Relaxed structures from a DFT study of SiI3N(CH3)2 adsorbed on Si-terminated tetragonal MoSi2(112)

They can include metastable forms and reference structures, such as a clean host or a free molecule. Learned potentials proposed many of the starting structures, and made any amorphous part.

A slab (C2H6I3Mo24NSi61), relaxed in rev-vdW-DF2 with the first 48 atoms held:
97
Lattice="12.8556 0 0 -3.222 9.6417 0 0 0 27.5" pbc="T T F"
Si 3.178 3.18 6
Si 9.606 3.18 6
Si -0.039 6.394 6
Si 6.389 6.394 6
Si 3.172 9.608 6
Si 9.6 9.608 6
Si 5.609 2.397 6.673
Si 12.036 2.397 6.673
Si 2.392 5.611 6.673
Si 8.82 5.611 6.673
Si -0.825 8.825 6.673
Si 5.603 8.825 6.673
Mo 1.581 1.583 7.321
Mo 8.009 1.583 7.321
Mo 4.793 4.797 7.321
Mo 11.22 4.797 7.321
Mo 1.576 8.011 7.321
Mo 8.004 8.011 7.321
Si 3.982 0.769 7.968
Si 10.41 0.769 7.968
Si 0.765 3.983 7.968
Si 7.193 3.983 7.968
Si 3.977 7.197 7.968
Si 10.404 7.197 7.968
Si 3.196 3.199 8.641
Si 9.624 3.199 8.641
Si -0.02 6.413 8.641
Si 6.407 6.413 8.641
Si 3.191 9.627 8.641
Si 9.619 9.627 8.641
Mo 5.597 2.385 9.289
Mo 12.024 2.385 9.289
Mo 2.38 5.599 9.289
Mo 8.808 5.599 9.289
Mo -0.836 8.813 9.289
Mo 5.591 8.813 9.289
Si 1.57 1.571 9.937
Si 7.997 1.571 9.937
Si 4.781 4.785 9.937
Si 11.209 4.785 9.937
Si 1.564 7.999 9.937
Si 7.992 7.999 9.937
Si 4 0.787 10.609
Si 10.428 0.787 10.609
Si 0.784 4.001 10.609
Si 7.212 4.001 10.609
Si 3.995 7.215 10.609
Si 10.423 7.215 10.609
Mo 3.187 3.191 11.258
Mo 9.617 3.189 11.262
Mo -0.024 6.407 11.268
Mo 6.398 6.404 11.262
Mo 3.186 9.615 11.258
Mo 9.611 9.622 11.263
Si 8.813 5.616 11.836
Si -0.82 8.834 11.835
Si 5.612 2.401 11.851
Si 12.038 2.401 11.863
Si 2.395 5.612 11.857
Si 5.604 8.829 11.86
Si 1.591 1.584 12.731
Si 8.015 1.571 12.737
Si 4.796 4.787 12.733
Si 11.229 4.787 12.73
Si 1.591 8.012 12.725
Si 8.007 8.003 12.739
Mo 10.437 7.231 13.146
Mo 4.015 0.796 13.168
Mo 10.453 0.808 13.172
Mo 0.806 4.021 13.174
Mo 7.231 4.019 13.174
Mo 4.014 7.234 13.174
Si 3.218 3.165 13.846
Si -0.01 6.393 13.847
Si -3.207 9.598 13.845
Si 3.214 9.592 13.847
Si 9.645 3.162 13.857
Si 6.423 6.378 13.858
Si 5.757 2.333 14.331
Si 9.001 5.547 14.294
Si 2.549 5.553 14.347
Si -0.677 2.353 14.367
Si -0.708 8.749 14.379
Si 5.783 8.757 14.36
H 2.957 1.269 16.229
H 1.409 9.218 16.227
N -0.651 8.854 16.54
H 1.25 0.898 16.604
H 1.026 7.522 16.645
C 2.291 0.653 16.853
C 0.787 8.571 16.865
I -1.218 5.413 17.07
I 8.75 8.335 17.086
Si -1.758 7.766 17.522
H 2.484 0.856 17.917
H 0.989 8.793 17.924
I -1.299 8.21 19.921

A slab (C2H6I3Mo24NSi61), relaxed in rev-vdW-DF2 with the first 48 atoms held:
97
Lattice="12.8556 0 0 -3.222 9.6417 0 0 0 27.5" pbc="T T F"
Si 3.178 3.18 6
Si 9.606 3.18 6
Si -0.039 6.394 6
Si 6.389 6.394 6
Si 3.172 9.608 6
Si 9.6 9.608 6
Si 5.609 2.397 6.673
Si 12.036 2.397 6.673
Si 2.392 5.611 6.673
Si 8.82 5.611 6.673
Si -0.825 8.825 6.673
Si 5.603 8.825 6.673
Mo 1.581 1.583 7.321
Mo 8.009 1.583 7.321
Mo 4.793 4.797 7.321
Mo 11.22 4.797 7.321
Mo 1.576 8.011 7.321
Mo 8.004 8.011 7.321
Si 3.982 0.769 7.968
Si 10.41 0.769 7.968
Si 0.765 3.983 7.968
Si 7.193 3.983 7.968
Si 3.977 7.197 7.968
Si 10.404 7.197 7.968
Si 3.196 3.199 8.641
Si 9.624 3.199 8.641
Si -0.02 6.413 8.641
Si 6.407 6.413 8.641
Si 3.191 9.627 8.641
Si 9.619 9.627 8.641
Mo 5.597 2.385 9.289
Mo 12.024 2.385 9.289
Mo 2.38 5.599 9.289
Mo 8.808 5.599 9.289
Mo -0.836 8.813 9.289
Mo 5.591 8.813 9.289
Si 1.57 1.571 9.937
Si 7.997 1.571 9.937
Si 4.781 4.785 9.937
Si 11.209 4.785 9.937
Si 1.564 7.999 9.937
Si 7.992 7.999 9.937
Si 4 0.787 10.609
Si 10.428 0.787 10.609
Si 0.784 4.001 10.609
Si 7.212 4.001 10.609
Si 3.995 7.215 10.609
Si 10.423 7.215 10.609
Mo 3.188 3.19 11.258
Mo 9.615 3.19 11.26
Mo -0.026 6.409 11.27
Mo 6.401 6.404 11.259
Mo 3.184 9.616 11.256
Mo 9.612 9.621 11.258
Si -0.82 8.832 11.845
Si 5.61 2.401 11.851
Si 12.039 2.399 11.866
Si 2.394 5.61 11.851
Si 8.818 5.611 11.85
Si 5.606 8.828 11.856
Si 1.588 1.593 12.736
Si 8.011 1.576 12.732
Si 4.794 4.79 12.736
Si 11.221 4.794 12.738
Si 1.589 8.019 12.727
Si 8.001 8.005 12.742
Mo 4.015 0.8 13.171
Mo 10.449 0.808 13.174
Mo 0.803 4.02 13.164
Mo 7.231 4.018 13.177
Mo 4.017 7.235 13.159
Mo 10.436 7.229 13.157
Si 3.198 9.605 13.849
Si 9.632 9.629 13.817
Si 3.208 3.181 13.852
Si 9.626 3.19 13.851
Si -0.016 6.416 13.86
Si 6.41 6.399 13.853
Si 5.713 2.368 14.334
Si 2.484 5.608 14.33
Si 8.912 5.63 14.334
Si -0.78 2.462 14.377
Si -0.773 8.82 14.4
Si 5.694 8.825 14.354
H 1.683 1.356 16.223
H 9.645 9.379 16.404
H 10.025 7.64 16.538
N -1.146 8.954 16.619
H 3.37 1.012 16.7
C 2.32 0.762 16.899
C -2.576 8.639 16.915
I 2.263 8.368 17.062
I -0.647 5.532 17.211
Si -0.063 7.884 17.625
H 2.067 0.999 17.944
H -2.768 8.702 17.998
I -0.467 8.417 20.016

A slab (C2H6I3Mo24NSi61), relaxed in rev-vdW-DF2 with the first 48 atoms held:
97
Lattice="12.8556 0 0 -3.222 9.6417 0 0 0 27.5" pbc="T T F"
Si 3.178 3.18 6
Si 9.606 3.18 6
Si -0.039 6.394 6
Si 6.389 6.394 6
Si 3.172 9.608 6
Si 9.6 9.608 6
Si 5.609 2.397 6.673
Si 12.036 2.397 6.673
Si 2.392 5.611 6.673
Si 8.82 5.611 6.673
Si -0.825 8.825 6.673
Si 5.603 8.825 6.673
Mo 1.581 1.583 7.321
Mo 8.009 1.583 7.321
Mo 4.793 4.797 7.321
Mo 11.22 4.797 7.321
Mo 1.576 8.011 7.321
Mo 8.004 8.011 7.321
Si 3.982 0.769 7.968
Si 10.41 0.769 7.968
Si 0.765 3.983 7.968
Si 7.193 3.983 7.968
Si 3.977 7.197 7.968
Si 10.404 7.197 7.968
Si 3.196 3.199 8.641
Si 9.624 3.199 8.641
Si -0.02 6.413 8.641
Si 6.407 6.413 8.641
Si 3.191 9.627 8.641
Si 9.619 9.627 8.641
Mo 5.597 2.385 9.289
Mo 12.024 2.385 9.289
Mo 2.38 5.599 9.289
Mo 8.808 5.599 9.289
Mo -0.836 8.813 9.289
Mo 5.591 8.813 9.289
Si 1.57 1.571 9.937
Si 7.997 1.571 9.937
Si 4.781 4.785 9.937
Si 11.209 4.785 9.937
Si 1.564 7.999 9.937
Si 7.992 7.999 9.937
Si 4 0.787 10.609
Si 10.428 0.787 10.609
Si 0.784 4.001 10.609
Si 7.212 4.001 10.609
Si 3.995 7.215 10.609
Si 10.423 7.215 10.609
Mo 3.192 3.192 11.268
Mo 9.619 3.187 11.258
Mo -0.029 6.405 11.261
Mo 6.398 6.404 11.255
Mo 3.185 9.621 11.259
Mo 9.611 9.617 11.261
Si 5.614 2.403 11.843
Si 12.036 2.401 11.864
Si 2.39 5.615 11.852
Si 8.824 5.614 11.851
Si -0.83 8.829 11.85
Si 5.607 8.828 11.859
Si 1.585 1.574 12.736
Si 8.027 1.587 12.73
Si 4.807 4.801 12.724
Si 11.225 4.783 12.741
Si 1.579 8.001 12.73
Si 8.007 8.001 12.729
Mo 4.016 0.801 13.158
Mo 10.449 0.804 13.175
Mo 0.809 4.021 13.163
Mo 7.227 4.012 13.168
Mo -2.415 7.233 13.176
Mo 4.018 7.238 13.165
Si 6.427 6.373 13.846
Si 3.208 9.61 13.815
Si 3.227 3.169 13.859
Si 9.648 3.165 13.854
Si -0.005 6.377 13.857
Si 9.634 9.59 13.856
Si 2.539 5.567 14.332
Si 8.956 5.553 14.332
Si -0.652 8.766 14.328
Si -0.626 2.327 14.366
Si 5.726 2.335 14.395
Si 5.772 8.747 14.356
H 7.864 1.587 16.233
H 3.002 9.571 16.402
H 4.49 0.329 16.555
N 5.823 1.998 16.623
H 7.531 3.281 16.692
C 5.496 0.572 16.922
C 7.275 2.234 16.902
I 5.266 5.421 17.081
I 2.399 2.546 17.21
Si 4.759 3.092 17.624
H 5.567 0.377 18.004
H 7.51 1.99 17.95
I 5.286 2.679 20.015

A slab (C2H6I3Mo24NSi61), relaxed in rev-vdW-DF2 with the first 48 atoms held:
97
Lattice="12.8556 0 0 -3.222 9.6417 0 0 0 27.5" pbc="T T F"
Si 3.178 3.18 6
Si 9.606 3.18 6
Si -0.039 6.394 6
Si 6.389 6.394 6
Si 3.172 9.608 6
Si 9.6 9.608 6
Si 5.609 2.397 6.673
Si 12.036 2.397 6.673
Si 2.392 5.611 6.673
Si 8.82 5.611 6.673
Si -0.825 8.825 6.673
Si 5.603 8.825 6.673
Mo 1.581 1.583 7.321
Mo 8.009 1.583 7.321
Mo 4.793 4.797 7.321
Mo 11.22 4.797 7.321
Mo 1.576 8.011 7.321
Mo 8.004 8.011 7.321
Si 3.982 0.769 7.968
Si 10.41 0.769 7.968
Si 0.765 3.983 7.968
Si 7.193 3.983 7.968
Si 3.977 7.197 7.968
Si 10.404 7.197 7.968
Si 3.196 3.199 8.641
Si 9.624 3.199 8.641
Si -0.02 6.413 8.641
Si 6.407 6.413 8.641
Si 3.191 9.627 8.641
Si 9.619 9.627 8.641
Mo 5.597 2.385 9.289
Mo 12.024 2.385 9.289
Mo 2.38 5.599 9.289
Mo 8.808 5.599 9.289
Mo -0.836 8.813 9.289
Mo 5.591 8.813 9.289
Si 1.57 1.571 9.937
Si 7.997 1.571 9.937
Si 4.781 4.785 9.937
Si 11.209 4.785 9.937
Si 1.564 7.999 9.937
Si 7.992 7.999 9.937
Si 4 0.787 10.609
Si 10.428 0.787 10.609
Si 0.784 4.001 10.609
Si 7.212 4.001 10.609
Si 3.995 7.215 10.609
Si 10.423 7.215 10.609
Mo 3.189 3.193 11.258
Mo 9.618 3.188 11.255
Mo -0.029 6.404 11.26
Mo 6.399 6.404 11.258
Mo 3.185 9.623 11.27
Mo 9.612 9.617 11.259
Si 5.613 2.404 11.845
Si -0.826 8.825 11.85
Si 12.039 2.4 11.856
Si 2.395 5.613 11.866
Si 8.822 5.615 11.852
Si 5.605 8.824 11.851
Si 1.578 1.577 12.743
Si 8.022 1.591 12.726
Si 4.8 4.807 12.736
Si 11.223 4.79 12.732
Si 1.577 8.008 12.737
Si 8.005 8.004 12.737
Mo 4.014 0.8 13.156
Mo 10.45 0.808 13.159
Mo 0.805 4.021 13.173
Mo 7.226 4.013 13.171
Mo -2.413 7.232 13.177
Mo 4.014 7.234 13.164
Si 3.211 3.201 13.817
Si 9.631 3.178 13.849
Si -0.018 6.403 13.851
Si 6.42 6.394 13.853
Si 3.196 9.629 13.861
Si 9.621 9.613 13.853
Si 8.923 5.584 14.334
Si -0.733 8.844 14.334
Si 5.695 8.822 14.329
Si -0.728 2.397 14.353
Si 5.661 2.391 14.4
Si 2.43 5.678 14.378
H 4.895 4.562 16.225
H 3.226 2.942 16.403
H 3.609 1.203 16.538
N 5.291 2.52 16.618
H 6.584 4.22 16.695
C 3.861 2.203 16.914
C 5.535 3.97 16.898
I 8.7 1.941 17.064
I 2.572 8.739 17.208
Si 6.376 1.451 17.624
H 5.285 4.206 17.945
H 3.67 2.265 17.998
I 5.968 1.984 20.014

A slab (C2H6I3Mo24NSi61), relaxed in rev-vdW-DF2 with the first 48 atoms held:
97
Lattice="12.8556 0 0 -3.222 9.6417 0 0 0 27.5" pbc="T T F"
Si 3.178 3.18 6
Si 9.606 3.18 6
Si -0.039 6.394 6
Si 6.389 6.394 6
Si 3.172 9.608 6
Si 9.6 9.608 6
Si 5.609 2.397 6.673
Si 12.036 2.397 6.673
Si 2.392 5.611 6.673
Si 8.82 5.611 6.673
Si -0.825 8.825 6.673
Si 5.603 8.825 6.673
Mo 1.581 1.583 7.321
Mo 8.009 1.583 7.321
Mo 4.793 4.797 7.321
Mo 11.22 4.797 7.321
Mo 1.576 8.011 7.321
Mo 8.004 8.011 7.321
Si 3.982 0.769 7.968
Si 10.41 0.769 7.968
Si 0.765 3.983 7.968
Si 7.193 3.983 7.968
Si 3.977 7.197 7.968
Si 10.404 7.197 7.968
Si 3.196 3.199 8.641
Si 9.624 3.199 8.641
Si -0.02 6.413 8.641
Si 6.407 6.413 8.641
Si 3.191 9.627 8.641
Si 9.619 9.627 8.641
Mo 5.597 2.385 9.289
Mo 12.024 2.385 9.289
Mo 2.38 5.599 9.289
Mo 8.808 5.599 9.289
Mo -0.836 8.813 9.289
Mo 5.591 8.813 9.289
Si 1.57 1.571 9.937
Si 7.997 1.571 9.937
Si 4.781 4.785 9.937
Si 11.209 4.785 9.937
Si 1.564 7.999 9.937
Si 7.992 7.999 9.937
Si 4 0.787 10.609
Si 10.428 0.787 10.609
Si 0.784 4.001 10.609
Si 7.212 4.001 10.609
Si 3.995 7.215 10.609
Si 10.423 7.215 10.609
Mo 3.189 3.192 11.263
Mo 9.618 3.188 11.255
Mo -0.027 6.404 11.262
Mo 6.397 6.405 11.256
Mo 3.186 9.62 11.266
Mo 9.611 9.618 11.26
Si 5.613 2.405 11.846
Si -0.829 8.829 11.85
Si 12.037 2.401 11.857
Si 2.392 5.617 11.858
Si 8.821 5.615 11.85
Si 5.606 8.828 11.859
Si 1.584 1.573 12.737
Si 8.027 1.584 12.727
Si 4.804 4.798 12.731
Si 11.227 4.787 12.733
Si 1.582 8.002 12.732
Si 8.01 8.003 12.73
Mo 4.017 0.805 13.157
Mo 10.45 0.807 13.169
Mo 0.807 4.022 13.171
Mo 7.23 4.017 13.163
Mo -2.413 7.233 13.17
Mo 4.018 7.237 13.173
Si 3.225 3.171 13.839
Si 9.643 3.168 13.847
Si 6.433 6.375 13.846
Si 3.214 9.604 13.841
Si -0.002 6.375 13.858
Si 9.637 9.591 13.856
Si 8.974 5.547 14.33
Si 2.556 5.555 14.349
Si -0.646 8.756 14.326
Si -0.649 2.333 14.35
Si 5.75 2.321 14.368
Si 5.778 8.755 14.353
H 3.254 1.549 16.378
H 1.71 9.535 16.379
H 6.604 0.251 16.911
N 5.272 1.917 16.86
H 3.593 3.232 16.88
C 5.544 0.477 17.085
C 3.829 2.178 17.076
I 8.662 2.454 17.218
I 5.75 5.321 17.262
Si 6.341 3 17.78
H 5.272 0.186 18.115
H 3.537 1.923 18.11
I 5.982 2.606 20.198
